Relaxed structures from a DFT study of Cu substituting for Ru at the coincidence interface of RuAl(110) with N-terminated TiN(111)

They can include metastable forms and reference structures, such as a clean host or a free molecule. Learned potentials proposed many of the starting structures, and made any amorphous part.

A periodic cell (Al78CuN84Ru77Ti63), relaxed in r2SCAN with the first 68 atoms held:
303
Lattice="-2.9827 8.4365 0 -17.8964 -4.2182 0 0.0428 -0.6317 20.9972" pbc="T T T"
Ti -6.276 -0.769 17.341
Ti -1.321 0.802 17.264
Ti -15.205 1.019 17.34
Ti -4.257 1.421 17.283
Ti -18.213 1.636 17.342
Ti -11.225 5.445 17.327
Ti -3.301 6.458 17.33
Ti -16.229 -4.036 17.393
Ti -11.24 -2.417 17.398
Ti -17.233 -1.185 17.447
Ti -9.238 -0.168 17.371
Ti -12.188 0.432 17.402
Ti -7.21 2.055 17.411
Ti -16.2 3.789 17.416
Ti -5.223 4.242 17.444
Ti -8.235 4.855 17.353
Ti -6.272 7.06 17.384
Ti -14.247 -1.791 17.511
Ti -10.185 2.658 17.452
Ti -13.209 3.204 17.458
Ti -2.273 3.633 17.485
N -17.883 -4.485 18.329
N -19.894 1.172 18.316
N -3.921 3.05 18.325
N -17.866 3.3 18.32
N -6.909 3.782 18.322
N -18.877 -1.853 18.401
N -2.942 0.342 18.428
N -14.887 2.618 18.404
N -9.933 4.431 18.433
N -4.916 5.973 18.383
N -15.898 -2.361 18.492
N -10.828 -0.698 18.526
N -16.986 0.495 18.493
N -5.899 0.877 18.505
N -8.864 1.602 18.53
N -11.845 2.06 18.506
N -12.892 4.904 18.521
N -12.853 -2.908 18.565
N -7.933 -1.406 18.616
N -13.88 -0.031 18.613
N -7.905 6.545 18.618
Ru -12.301 -0.96 19.931
Ru -15.267 -0.964 19.99
Ru -9.402 -0.799 20.03
Ru -6.415 -0.804 19.986
Al -1.974 1.276 20.005
Ru -18.279 -0.886 20.083
Ru -3.489 -0.833 20.1
Al -13.861 1.266 20.127
Ru -9.4 3.31 20.069
Ru -12.399 3.364 20.076
Al -10.833 5.459 20.068
Al -16.813 -3.007 20.161
Al -10.811 -3.02 20.215
Al -19.839 1.221 20.199
Al -16.813 1.253 20.227
Al -10.934 1.277 20.153
Al -7.927 1.266 20.227
Al -4.974 1.277 20.187
Ru -18.278 3.332 20.22
Ru -3.528 3.348 20.229
Ru -15.349 3.351 20.187
Ru -6.46 3.392 20.171
Al -7.901 5.463 20.235
Al -4.966 5.511 20.235
Ru -3.383 7.598 20.181
Al -13.825 -3.034 20.267
Ru -18.412 -2.364 1.168
Ru -15.414 -2.363 1.218
Ru -12.384 -2.337 1.228
Al -16.877 -0.259 1.246
Al -13.909 -0.264 1.248
Ru -15.365 1.829 1.18
Ru -12.413 1.829 1.157
Ru -9.447 1.824 1.209
Ru -18.373 1.858 1.207
Ru -6.457 1.857 1.219
Ru -3.457 1.888 1.182
Al -13.864 3.968 1.242
Al -10.92 3.959 1.204
Ru -12.384 6.108 1.182
Ru -9.461 6.09 1.154
Ru -6.478 6.089 1.247
Ru -3.479 6.076 1.213
Al -10.931 -0.25 1.271
Al -7.913 -0.245 1.28
Al -4.966 -0.236 1.273
Al -2.027 -0.245 1.261
Al -19.901 3.963 1.309
Al -16.872 3.968 1.309
Al -7.972 3.965 1.266
Al -4.989 3.98 1.348
Al -1.935 3.978 1.267
Al -16.916 -2.369 3.33
Al -13.9 -2.364 3.339
Al -10.9 -2.369 3.335
Ru -15.407 -0.261 3.34
Ru -12.418 -0.252 3.347
Al -13.899 1.849 3.325
Al -10.934 1.845 3.333
Al -7.939 1.845 3.342
Al -19.87 1.859 3.342
Al -16.884 1.852 3.329
Al -4.946 1.86 3.342
Al -1.99 1.857 3.33
Ru -15.391 3.957 3.33
Ru -12.405 3.954 3.314
Ru -9.434 3.957 3.31
Al -10.916 6.066 3.326
Al -7.967 6.072 3.333
Al -4.965 6.069 3.347
Ru -18.38 -0.259 3.355
Ru -9.424 -0.267 3.362
Ru -6.444 -0.253 3.354
Ru -3.476 -0.249 3.36
Ru -18.381 3.967 3.371
Ru -6.468 3.957 3.378
Ru -3.457 3.962 3.373
Ru -3.49 8.185 3.36
Ru -15.4 -2.38 5.435
Ru -12.398 -2.38 5.434
Al -10.922 -0.265 5.449
Ru -15.4 1.844 5.449
Ru -9.42 1.849 5.426
Al -10.894 3.946 5.394
Al -13.936 3.952 5.406
Ru -9.44 6.064 5.447
Ru -6.46 6.066 5.445
Ru -18.406 -2.371 5.451
Al -16.898 -0.268 5.478
Al -13.912 -0.267 5.456
Al -7.921 -0.266 5.469
Al -4.968 -0.26 5.477
Al -2.004 -0.262 5.47
Ru -18.378 1.848 5.463
Ru -12.429 1.879 5.466
Ru -6.438 1.852 5.471
Ru -3.478 1.854 5.484
Al -19.879 3.957 5.463
Al -16.857 3.954 5.474
Al -7.959 3.957 5.463
Al -4.952 3.961 5.478
Al -1.983 3.96 5.486
Ru -12.403 6.024 5.457
Ru -3.47 6.066 5.456
Al -16.923 -2.389 7.488
Al -13.864 -2.383 7.492
Al -10.917 -2.339 7.512
Al -13.984 1.787 7.538
Al -10.87 1.786 7.455
Al -7.917 1.843 7.523
Al -10.882 6.087 7.528
Al -7.983 6.053 7.524
Al -4.959 6.057 7.537
Ru -15.415 -0.291 7.603
Ru -12.418 -0.259 7.57
Ru -9.409 -0.298 7.554
Ru -3.501 -0.296 7.621
Ru -0.515 -0.295 7.574
Ru -18.418 -0.242 7.628
Al -16.895 1.846 7.554
Al -2.016 1.84 7.562
Al -19.865 1.853 7.553
Al -4.964 1.856 7.594
Ru -15.303 3.947 7.633
Cu -12.429 3.931 7.565
Ru -9.487 3.948 7.583
Ru -18.354 3.951 7.583
Ru -6.448 3.983 7.593
Ru -3.473 3.982 7.648
Ru -6.422 -0.267 7.651
Ru -12.324 1.889 9.507
Al -19.901 3.991 9.527
Ru -9.428 -2.511 9.591
Ru -18.383 -2.41 9.621
Ru -15.449 -2.372 9.577
Ru -12.452 -2.42 9.622
Al -16.929 -0.307 9.575
Al -10.899 -0.323 9.565
Al -7.963 -0.31 9.565
Al -13.876 -0.247 9.604
Al -2.054 -0.241 9.588
Ru -9.383 1.786 9.623
Al -7.935 3.91 9.56
Al -4.914 3.901 9.642
Al -16.909 3.967 9.623
Al -5.014 -0.278 9.733
Ru -15.473 1.836 9.724
Ru -3.443 1.819 9.726
Ru -6.447 1.872 9.725
Al -10.878 3.897 9.66
Al -1.974 3.905 9.687
Ru -18.467 1.925 9.814
Ru -9.439 5.982 9.811
Ru -6.445 5.97 9.767
Al -13.889 3.875 9.858
Ru -3.543 6.134 9.859
N -7.912 -1.328 11.214
N -0.009 -0.302 11.221
N -1.97 5.242 11.182
N -7.912 6.622 11.174
N -2.949 0.299 11.279
N -16.746 0.505 11.284
N -3.998 3.144 11.291
N -17.841 3.35 11.299
N -6.977 3.614 11.259
N -9.943 4.34 11.31
N -5.014 5.917 11.268
N -18.854 -1.614 11.383
N -10.929 -0.751 11.422
N -5.908 0.78 11.368
N -14.864 2.848 11.396
N -12.9 4.876 11.377
N -12.873 -2.955 11.474
N -15.876 -2.301 11.471
N -13.848 -0.18 11.487
N -8.935 1.438 11.48
N -11.925 2.178 11.455
Ti -10.622 0.98 12.349
Ti -13.56 1.58 12.294
Ti -2.635 2.004 12.338
Ti -5.659 2.554 12.345
Ti -19.494 2.787 12.288
Ti -14.531 -3.406 12.399
Ti -17.542 -2.793 12.383
Ti -9.566 -1.843 12.371
Ti -7.608 0.356 12.437
Ti -16.508 2.181 12.352
Ti -8.631 3.161 12.385
Ti -3.652 4.779 12.394
Ti -6.603 5.379 12.43
Ti -4.604 7.629 12.403
Ti -12.543 -1.243 12.47
Ti -15.529 -0.641 12.46
Ti -4.619 -0.232 12.468
Ti -18.542 -0.024 12.456
Ti -11.584 3.794 12.535
Ti -14.524 4.416 12.544
Ti -9.57 5.988 12.457
N -1.313 0.852 13.639
N -18.192 1.669 13.627
N -2.296 3.664 13.646
N -5.278 4.235 13.636
N -3.288 6.46 13.606
N -6.276 7.04 13.643
N -16.224 -4.008 13.666
N -14.211 -1.802 13.745
N -17.198 -1.168 13.689
N -6.274 -0.787 13.691
N -9.249 -0.184 13.713
N -12.223 0.437 13.737
N -15.201 1.053 13.695
N -4.284 1.447 13.657
N -7.259 2.028 13.682
N -10.237 2.631 13.716
N -13.213 3.23 13.744
N -16.205 3.842 13.736
N -8.25 4.842 13.654
N -11.23 5.475 13.694
N -11.218 -2.372 13.75
Ti -17.867 -4.539 14.817
Ti -2.968 0.267 14.842
Ti -15.883 -2.301 14.932
Ti -18.877 -1.706 14.866
Ti -7.908 -1.321 14.906
Ti -10.859 -0.72 14.928
Ti -13.877 -0.126 14.938
Ti -16.872 0.5 14.898
Ti -5.945 0.884 14.891
Ti -19.864 1.126 14.857
Ti -8.913 1.508 14.928
Ti -11.904 2.099 14.94
Ti -14.859 2.7 14.928
Ti -3.941 3.115 14.856
Ti -17.858 3.298 14.861
Ti -6.927 3.715 14.871
Ti -9.89 4.331 14.912
Ti -4.979 5.932 14.867
Ti -7.935 6.534 14.891
Ti -12.897 -2.901 14.983
Ti -12.876 4.952 14.957
N -1.641 -0.85 16.047
N -14.536 -3.431 16.128
N -17.538 -2.847 16.061
N -4.616 -0.255 16.104
N -18.538 -0.055 16.099
N -7.592 0.374 16.145
N -13.547 1.549 16.15
N -2.631 1.982 16.052
N -16.543 2.167 16.105
N -5.604 2.583 16.081
N -19.53 2.796 16.052
N -8.58 3.187 16.118
N -11.557 3.767 16.14
N -3.62 4.781 16.057
N -6.592 5.399 16.081
N -9.566 6.005 16.111
N -9.567 -1.825 16.156
N -12.555 -1.246 16.189
N -15.548 -0.673 16.166
N -10.563 0.978 16.159
N -14.53 4.365 16.157

A periodic cell (Al78CuN84Ru77Ti63), relaxed in r2SCAN with the first 68 atoms held:
303
Lattice="-2.9827 8.4365 0 -17.8964 -4.2182 0 0.0428 -0.6317 20.9972" pbc="T T T"
Ti -6.276 -0.769 17.341
Ti -1.321 0.802 17.264
Ti -15.205 1.019 17.34
Ti -4.257 1.421 17.283
Ti -18.213 1.636 17.342
Ti -11.225 5.445 17.327
Ti -3.301 6.458 17.33
Ti -16.229 -4.036 17.393
Ti -11.24 -2.417 17.398
Ti -17.233 -1.185 17.447
Ti -9.238 -0.168 17.371
Ti -12.188 0.432 17.402
Ti -7.21 2.055 17.411
Ti -16.2 3.789 17.416
Ti -5.223 4.242 17.444
Ti -8.235 4.855 17.353
Ti -6.272 7.06 17.384
Ti -14.247 -1.791 17.511
Ti -10.185 2.658 17.452
Ti -13.209 3.204 17.458
Ti -2.273 3.633 17.485
N -17.883 -4.485 18.329
N -19.894 1.172 18.316
N -3.921 3.05 18.325
N -17.866 3.3 18.32
N -6.909 3.782 18.322
N -18.877 -1.853 18.401
N -2.942 0.342 18.428
N -14.887 2.618 18.404
N -9.933 4.431 18.433
N -4.916 5.973 18.383
N -15.898 -2.361 18.492
N -10.828 -0.698 18.526
N -16.986 0.495 18.493
N -5.899 0.877 18.505
N -8.864 1.602 18.53
N -11.845 2.06 18.506
N -12.892 4.904 18.521
N -12.853 -2.908 18.565
N -7.933 -1.406 18.616
N -13.88 -0.031 18.613
N -7.905 6.545 18.618
Ru -12.301 -0.96 19.931
Ru -15.267 -0.964 19.99
Ru -9.402 -0.799 20.03
Ru -6.415 -0.804 19.986
Al -1.974 1.276 20.005
Ru -18.279 -0.886 20.083
Ru -3.489 -0.833 20.1
Al -13.861 1.266 20.127
Ru -9.4 3.31 20.069
Ru -12.399 3.364 20.076
Al -10.833 5.459 20.068
Al -16.813 -3.007 20.161
Al -10.811 -3.02 20.215
Al -19.839 1.221 20.199
Al -16.813 1.253 20.227
Al -10.934 1.277 20.153
Al -7.927 1.266 20.227
Al -4.974 1.277 20.187
Ru -18.278 3.332 20.22
Ru -3.528 3.348 20.229
Ru -15.349 3.351 20.187
Ru -6.46 3.392 20.171
Al -7.901 5.463 20.235
Al -4.966 5.511 20.235
Ru -3.383 7.598 20.181
Al -13.825 -3.034 20.267
Ru -15.404 -2.351 1.217
Ru -18.404 -2.349 1.165
Ru -12.375 -2.326 1.229
Al -13.899 -0.25 1.246
Al -16.865 -0.246 1.243
Ru -15.357 1.843 1.182
Ru -12.406 1.844 1.16
Ru -9.443 1.843 1.209
Ru -18.364 1.873 1.205
Ru -6.454 1.873 1.217
Ru -3.449 1.9 1.177
Al -13.856 3.982 1.248
Al -10.914 3.975 1.209
Ru -12.379 6.123 1.185
Ru -9.456 6.104 1.156
Ru -6.474 6.099 1.245
Ru -3.47 6.088 1.207
Al -10.922 -0.236 1.268
Al -7.907 -0.23 1.281
Al -4.959 -0.222 1.273
Al -2.02 -0.233 1.257
Al -19.893 3.979 1.305
Al -16.854 3.981 1.319
Al -7.974 3.979 1.277
Al -4.983 3.993 1.345
Al -1.925 3.992 1.263
Al -16.898 -2.339 3.323
Al -13.884 -2.34 3.34
Al -10.882 -2.338 3.34
Ru -18.363 -0.228 3.348
Ru -15.387 -0.231 3.337
Ru -12.399 -0.229 3.347
Al -19.856 1.887 3.336
Al -16.867 1.884 3.324
Al -13.883 1.877 3.325
Al -10.921 1.876 3.332
Al -7.923 1.879 3.34
Al -4.935 1.885 3.335
Al -1.973 1.884 3.324
Ru -12.39 3.986 3.328
Ru -9.439 3.985 3.337
Al -10.907 6.099 3.329
Al -7.962 6.096 3.333
Al -4.936 6.096 3.325
Ru -9.411 -0.229 3.365
Ru -6.433 -0.226 3.355
Ru -3.462 -0.223 3.355
Ru -18.365 3.996 3.367
Ru -15.359 3.99 3.355
Ru -6.454 3.986 3.374
Ru -3.439 3.988 3.362
Ru -3.472 8.216 3.353
Ru -18.379 -2.327 5.442
Ru -15.378 -2.331 5.43
Ru -12.377 -2.33 5.445
Ru -15.382 1.896 5.445
Ru -12.402 1.898 5.442
Ru -9.394 1.896 5.429
Ru -6.411 6.11 5.406
Ru -3.445 6.111 5.449
Ru -9.404 -2.332 5.457
Al -16.874 -0.219 5.468
Al -13.891 -0.219 5.455
Al -10.897 -0.213 5.464
Al -7.898 -0.214 5.482
Al -4.949 -0.223 5.472
Al -1.977 -0.212 5.464
Ru -18.356 1.894 5.455
Ru -6.418 1.896 5.465
Ru -3.459 1.895 5.468
Al -19.855 4.003 5.456
Al -16.847 4.005 5.474
Al -13.87 4 5.487
Al -10.92 3.999 5.481
Al -7.926 4.006 5.46
Al -4.922 3.999 5.462
Al -1.96 4.003 5.472
Ru -9.43 6.108 5.456
Al -7.866 6.104 7.428
Al -16.884 -2.32 7.481
Al -13.855 -2.311 7.498
Al -10.87 -2.313 7.54
Al -19.844 1.907 7.55
Al -16.886 1.906 7.549
Al -13.93 1.898 7.53
Al -10.855 1.903 7.464
Al -7.882 1.895 7.54
Al -1.987 1.894 7.538
Al -4.922 6.113 7.526
Ru -18.386 -0.187 7.608
Ru -15.382 -0.209 7.591
Ru -12.388 -0.192 7.58
Ru -9.379 -0.217 7.574
Ru -3.473 -0.244 7.615
Ru -0.48 -0.234 7.564
Al -4.938 1.895 7.588
Ru -18.342 4.012 7.585
Ru -15.354 4.011 7.631
Ru -9.381 4.034 7.612
Ru -6.393 4.018 7.574
Ru -3.442 4.029 7.627
Al -10.92 6.11 7.566
Ru -6.394 -0.241 7.678
Ru -12.394 3.997 7.669
Al -10.877 -0.214 9.546
Al -19.885 4.056 9.533
Cu -9.184 6.098 9.48
Ru -18.368 -2.323 9.607
Ru -15.437 -2.309 9.586
Ru -12.439 -2.342 9.621
Al -7.924 -0.264 9.614
Al -16.899 -0.225 9.565
Al -13.87 -0.183 9.594
Al -1.984 -0.15 9.569
Ru -12.286 1.93 9.568
Ru -9.359 1.872 9.64
Al -7.823 3.976 9.563
Al -4.874 3.955 9.634
Al -1.954 3.979 9.647
Al -10.799 4.075 9.642
Ru -15.425 1.917 9.699
Ru -6.407 1.917 9.728
Ru -3.409 1.88 9.7
Al -16.899 4.041 9.654
Ru -9.459 -2.323 9.768
Al -4.934 -0.19 9.77
Ru -18.435 1.983 9.797
Al -13.875 3.972 9.81
Ru -6.326 6.083 9.761
Ru -3.494 6.184 9.867
N -0.024 -0.325 11.219
N -3.007 0.289 11.235
N -1.953 5.239 11.178
N -7.973 6.578 11.169
N -8.004 -1.317 11.256
N -16.774 0.477 11.323
N -4.002 3.137 11.291
N -17.845 3.353 11.309
N -6.999 3.585 11.283
N -4.988 5.868 11.268
N -18.86 -1.647 11.398
N -10.923 -0.797 11.37
N -5.92 0.78 11.366
N -14.877 2.832 11.412
N -9.989 4.271 11.367
N -12.925 4.851 11.385
N -12.876 -2.983 11.462
N -15.888 -2.325 11.476
N -13.859 -0.193 11.48
N -8.933 1.412 11.479
N -11.934 2.128 11.485
Ti -13.586 1.56 12.316
Ti -2.644 1.995 12.337
Ti -16.526 2.162 12.348
Ti -19.507 2.77 12.275
Ti -9.572 5.986 12.326
Ti -14.534 -3.418 12.405
Ti -17.547 -2.81 12.389
Ti -9.582 -1.863 12.448
Ti -10.624 0.952 12.352
Ti -5.657 2.547 12.356
Ti -8.662 3.152 12.395
Ti -3.67 4.759 12.409
Ti -6.638 5.359 12.376
Ti -4.623 7.606 12.383
Ti -12.547 -1.265 12.455
Ti -15.535 -0.657 12.456
Ti -4.639 -0.241 12.483
Ti -18.542 -0.043 12.457
Ti -7.614 0.34 12.46
Ti -11.613 3.774 12.517
Ti -14.55 4.385 12.565
N -1.328 0.829 13.634
N -18.204 1.657 13.631
N -2.305 3.649 13.648
N -5.291 4.225 13.636
N -8.264 4.834 13.633
N -3.295 6.451 13.602
N -6.285 7.023 13.625
N -16.231 -4.022 13.672
N -14.216 -1.811 13.743
N -17.207 -1.185 13.694
N -6.289 -0.813 13.666
N -9.265 -0.193 13.73
N -12.228 0.413 13.74
N -15.21 1.037 13.702
N -4.295 1.435 13.657
N -7.27 2.013 13.692
N -10.248 2.61 13.729
N -16.217 3.831 13.741
N -11.243 5.453 13.696
N -11.235 -2.383 13.757
N -13.225 3.214 13.755
Ti -17.875 -4.55 14.812
Ti -2.974 0.258 14.839
Ti -15.89 -2.312 14.935
Ti -18.886 -1.716 14.867
Ti -7.905 -1.335 14.907
Ti -10.873 -0.73 14.936
Ti -13.879 -0.139 14.934
Ti -16.876 0.486 14.899
Ti -5.957 0.873 14.898
Ti -19.871 1.111 14.86
Ti -8.92 1.487 14.946
Ti -11.909 2.085 14.941
Ti -14.869 2.686 14.937
Ti -3.946 3.097 14.86
Ti -17.863 3.291 14.864
Ti -6.926 3.698 14.871
Ti -9.91 4.332 14.903
Ti -4.989 5.924 14.861
Ti -7.949 6.522 14.87
Ti -12.896 -2.906 14.983
Ti -12.897 4.933 14.969
N -1.649 -0.856 16.044
N -19.536 2.789 16.05
N -14.543 -3.438 16.129
N -17.54 -2.854 16.061
N -4.618 -0.266 16.1
N -18.543 -0.063 16.099
N -7.592 0.365 16.149
N -2.634 1.972 16.054
N -16.55 2.158 16.107
N -5.609 2.578 16.083
N -8.585 3.186 16.113
N -11.562 3.761 16.14
N -3.625 4.776 16.054
N -6.6 5.394 16.075
N -9.568 5.996 16.109
N -9.571 -1.835 16.157
N -12.562 -1.251 16.194
N -15.55 -0.678 16.167
N -10.569 0.973 16.162
N -13.552 1.54 16.152
N -14.539 4.355 16.165

A periodic cell (Al78CuN84Ru77Ti63), relaxed in r2SCAN with the first 68 atoms held:
303
Lattice="-2.9827 8.4365 0 -17.8964 -4.2182 0 0.0428 -0.6317 20.9972" pbc="T T T"
Ti -6.276 -0.769 17.341
Ti -1.321 0.802 17.264
Ti -15.205 1.019 17.34
Ti -4.257 1.421 17.283
Ti -18.213 1.636 17.342
Ti -11.225 5.445 17.327
Ti -3.301 6.458 17.33
Ti -16.229 -4.036 17.393
Ti -11.24 -2.417 17.398
Ti -17.233 -1.185 17.447
Ti -9.238 -0.168 17.371
Ti -12.188 0.432 17.402
Ti -7.21 2.055 17.411
Ti -16.2 3.789 17.416
Ti -5.223 4.242 17.444
Ti -8.235 4.855 17.353
Ti -6.272 7.06 17.384
Ti -14.247 -1.791 17.511
Ti -10.185 2.658 17.452
Ti -13.209 3.204 17.458
Ti -2.273 3.633 17.485
N -17.883 -4.485 18.329
N -19.894 1.172 18.316
N -3.921 3.05 18.325
N -17.866 3.3 18.32
N -6.909 3.782 18.322
N -18.877 -1.853 18.401
N -2.942 0.342 18.428
N -14.887 2.618 18.404
N -9.933 4.431 18.433
N -4.916 5.973 18.383
N -15.898 -2.361 18.492
N -10.828 -0.698 18.526
N -16.986 0.495 18.493
N -5.899 0.877 18.505
N -8.864 1.602 18.53
N -11.845 2.06 18.506
N -12.892 4.904 18.521
N -12.853 -2.908 18.565
N -7.933 -1.406 18.616
N -13.88 -0.031 18.613
N -7.905 6.545 18.618
Ru -12.301 -0.96 19.931
Ru -15.267 -0.964 19.99
Ru -9.402 -0.799 20.03
Ru -6.415 -0.804 19.986
Al -1.974 1.276 20.005
Ru -18.279 -0.886 20.083
Ru -3.489 -0.833 20.1
Al -13.861 1.266 20.127
Ru -9.4 3.31 20.069
Ru -12.399 3.364 20.076
Al -10.833 5.459 20.068
Al -16.813 -3.007 20.161
Al -10.811 -3.02 20.215
Al -19.839 1.221 20.199
Al -16.813 1.253 20.227
Al -10.934 1.277 20.153
Al -7.927 1.266 20.227
Al -4.974 1.277 20.187
Ru -18.278 3.332 20.22
Ru -3.528 3.348 20.229
Ru -15.349 3.351 20.187
Ru -6.46 3.392 20.171
Al -7.901 5.463 20.235
Al -4.966 5.511 20.235
Ru -3.383 7.598 20.181
Al -13.825 -3.034 20.267
Ru -15.411 -2.352 1.218
Ru -18.41 -2.348 1.168
Ru -12.381 -2.328 1.228
Al -13.909 -0.252 1.248
Al -16.873 -0.246 1.247
Ru -15.364 1.842 1.181
Ru -12.412 1.839 1.158
Ru -9.445 1.84 1.205
Ru -18.37 1.874 1.206
Ru -6.457 1.871 1.218
Ru -3.454 1.902 1.181
Al -13.864 3.978 1.247
Al -10.918 3.971 1.206
Ru -12.383 6.118 1.184
Ru -9.459 6.102 1.153
Ru -6.477 6.101 1.246
Ru -3.478 6.089 1.21
Al -10.93 -0.238 1.264
Al -7.91 -0.234 1.276
Al -4.963 -0.223 1.27
Al -2.025 -0.232 1.258
Al -19.9 3.979 1.308
Al -16.862 3.981 1.321
Al -7.975 3.979 1.275
Al -4.986 3.993 1.347
Al -1.931 3.993 1.269
Al -16.912 -2.34 3.33
Al -13.896 -2.343 3.341
Al -10.898 -2.344 3.34
Ru -15.403 -0.232 3.342
Ru -12.411 -0.237 3.346
Al -19.872 1.889 3.336
Al -16.88 1.884 3.326
Al -13.902 1.871 3.319
Al -10.923 1.868 3.312
Al -7.929 1.876 3.338
Al -4.942 1.885 3.337
Al -1.984 1.885 3.33
Ru -12.4 3.978 3.321
Ru -9.444 3.982 3.33
Al -10.912 6.093 3.325
Al -7.964 6.093 3.33
Al -4.959 6.097 3.343
Ru -18.375 -0.227 3.357
Ru -9.418 -0.237 3.356
Ru -6.441 -0.23 3.35
Ru -3.473 -0.223 3.355
Ru -0.504 -0.221 3.357
Ru -18.379 3.998 3.372
Ru -15.372 3.986 3.355
Ru -6.462 3.984 3.375
Ru -3.451 3.989 3.373
Ru -15.393 -2.317 5.436
Ru -12.398 -2.334 5.448
Ru -9.416 -2.343 5.441
Ru -18.384 1.897 5.449
Ru -12.402 1.886 5.407
Ru -9.409 1.884 5.417
Ru -9.43 6.097 5.446
Ru -6.453 6.105 5.44
Ru -18.399 -2.321 5.453
Al -16.895 -0.213 5.487
Al -13.902 -0.218 5.464
Al -10.912 -0.23 5.454
Al -7.907 -0.226 5.464
Al -4.96 -0.224 5.471
Al -1.998 -0.216 5.463
Ru -15.405 1.894 5.453
Ru -6.427 1.887 5.466
Ru -3.475 1.895 5.479
Al -19.88 4.012 5.46
Al -16.867 4.005 5.476
Al -13.889 3.99 5.475
Al -10.93 3.988 5.465
Al -7.94 3.992 5.457
Al -4.945 4.002 5.474
Al -1.977 4.006 5.491
Ru -3.467 6.112 5.456
Al -10.879 1.873 7.446
Al -16.895 -2.299 7.481
Al -13.889 -2.311 7.512
Al -10.863 -2.338 7.537
Ru -9.389 -0.238 7.55
Al -19.878 1.916 7.545
Al -16.934 1.922 7.543
Al -13.879 1.891 7.456
Al -7.895 1.885 7.519
Al -10.909 6.085 7.527
Al -7.961 6.097 7.522
Al -4.948 6.111 7.536
Ru -3.494 -0.252 7.612
Ru -18.402 -0.173 7.64
Ru -15.393 -0.155 7.633
Ru -12.388 -0.222 7.591
Ru -6.414 -0.241 7.641
Ru -0.518 -0.222 7.575
Al -4.958 1.894 7.594
Al -2.021 1.9 7.552
Ru -18.373 4.018 7.572
Ru -12.424 3.966 7.633
Ru -9.412 3.993 7.579
Ru -6.429 4.024 7.591
Ru -3.471 4.032 7.647
Ru -15.376 3.994 7.663
Cu -15.317 1.947 9.517
Al -19.92 4.073 9.532
Ru -12.433 -2.376 9.624
Ru -18.392 -2.306 9.601
Ru -15.478 -2.295 9.591
Al -13.872 -0.267 9.598
Al -10.855 -0.289 9.556
Al -16.903 -0.181 9.614
Al -7.926 -0.237 9.564
Al -2.04 -0.175 9.58
Ru -9.362 1.83 9.617
Ru -12.281 1.874 9.562
Al -10.851 3.944 9.606
Al -7.901 3.959 9.572
Al -16.967 4.058 9.638
Ru -9.354 -2.373 9.701
Al -5.003 -0.232 9.727
Ru -6.435 1.913 9.723
Ru -3.442 1.865 9.722
Al -4.907 3.956 9.654
Al -1.991 3.975 9.673
Ru -18.519 1.999 9.779
Al -13.844 3.961 9.823
Ru -9.417 6.025 9.809
Ru -6.435 6.034 9.764
Ru -3.532 6.203 9.871
N -7.937 -1.335 11.175
N 0 -0.342 11.243
N -1.961 5.232 11.197
N -7.91 6.607 11.189
N -2.953 0.302 11.272
N -14.85 2.766 11.316
N -3.996 3.148 11.296
N -17.8 3.32 11.292
N -6.98 3.599 11.272
N -9.942 4.331 11.291
N -5.011 5.89 11.267
N -18.856 -1.654 11.403
N -10.94 -0.771 11.402
N -16.838 0.454 11.386
N -5.912 0.773 11.359
N -12.9 4.862 11.364
N -12.874 -2.972 11.463
N -15.878 -2.333 11.492
N -13.865 -0.147 11.47
N -8.939 1.42 11.475
N -11.926 2.145 11.468
Ti -2.632 1.994 12.345
Ti -5.658 2.543 12.345
Ti -19.482 2.753 12.272
Ti -14.531 -3.429 12.409
Ti -17.538 -2.823 12.385
Ti -9.577 -1.859 12.416
Ti -15.526 -0.648 12.43
Ti -7.611 0.348 12.443
Ti -10.625 0.958 12.351
Ti -13.568 1.574 12.36
Ti -16.485 2.15 12.356
Ti -8.634 3.145 12.383
Ti -3.653 4.761 12.41
Ti -6.606 5.371 12.422
Ti -4.601 7.612 12.394
Ti -12.549 -1.255 12.461
Ti -4.62 -0.243 12.47
Ti -18.517 -0.062 12.489
Ti -11.586 3.778 12.505
Ti -14.534 4.394 12.51
Ti -9.567 5.973 12.457
N -1.317 0.832 13.645
N -18.193 1.651 13.636
N -5.281 4.226 13.639
N -3.285 6.448 13.609
N -6.276 7.031 13.64
N -16.217 -4.027 13.672
N -11.224 -2.387 13.736
N -14.213 -1.81 13.742
N -17.199 -1.193 13.705
N -6.28 -0.797 13.684
N -9.254 -0.194 13.714
N -12.224 0.421 13.739
N -15.203 1.032 13.702
N -4.29 1.438 13.659
N -7.264 2.019 13.68
N -10.24 2.623 13.714
N -13.214 3.226 13.736
N -2.306 3.649 13.66
N -16.196 3.824 13.719
N -8.253 4.832 13.65
N -11.23 5.46 13.689
Ti -17.86 -4.552 14.815
Ti -2.973 0.255 14.842
Ti -15.885 -2.311 14.936
Ti -18.893 -1.724 14.881
Ti -7.907 -1.327 14.907
Ti -10.871 -0.73 14.922
Ti -13.877 -0.138 14.937
Ti -16.866 0.486 14.906
Ti -5.953 0.874 14.888
Ti -19.864 1.111 14.863
Ti -8.916 1.495 14.926
Ti -11.898 2.092 14.942
Ti -14.861 2.7 14.926
Ti -3.945 3.104 14.863
Ti -17.854 3.283 14.864
Ti -6.931 3.706 14.868
Ti -9.9 4.327 14.906
Ti -12.877 4.934 14.944
Ti -4.985 5.925 14.869
Ti -7.941 6.529 14.889
Ti -12.891 -2.921 14.972
N -1.643 -0.856 16.047
N -14.533 -3.438 16.125
N -17.535 -2.856 16.063
N -4.618 -0.26 16.104
N -18.538 -0.064 16.103
N -7.593 0.368 16.145
N -13.547 1.543 16.148
N -2.635 1.973 16.058
N -16.54 2.161 16.106
N -5.611 2.577 16.083
N -19.529 2.789 16.053
N -8.584 3.183 16.115
N -11.558 3.762 16.139
N -3.623 4.775 16.059
N -6.595 5.394 16.08
N -9.568 5.999 16.111
N -9.57 -1.832 16.151
N -12.554 -1.254 16.187
N -15.544 -0.68 16.17
N -10.566 0.971 16.158
N -14.529 4.359 16.155
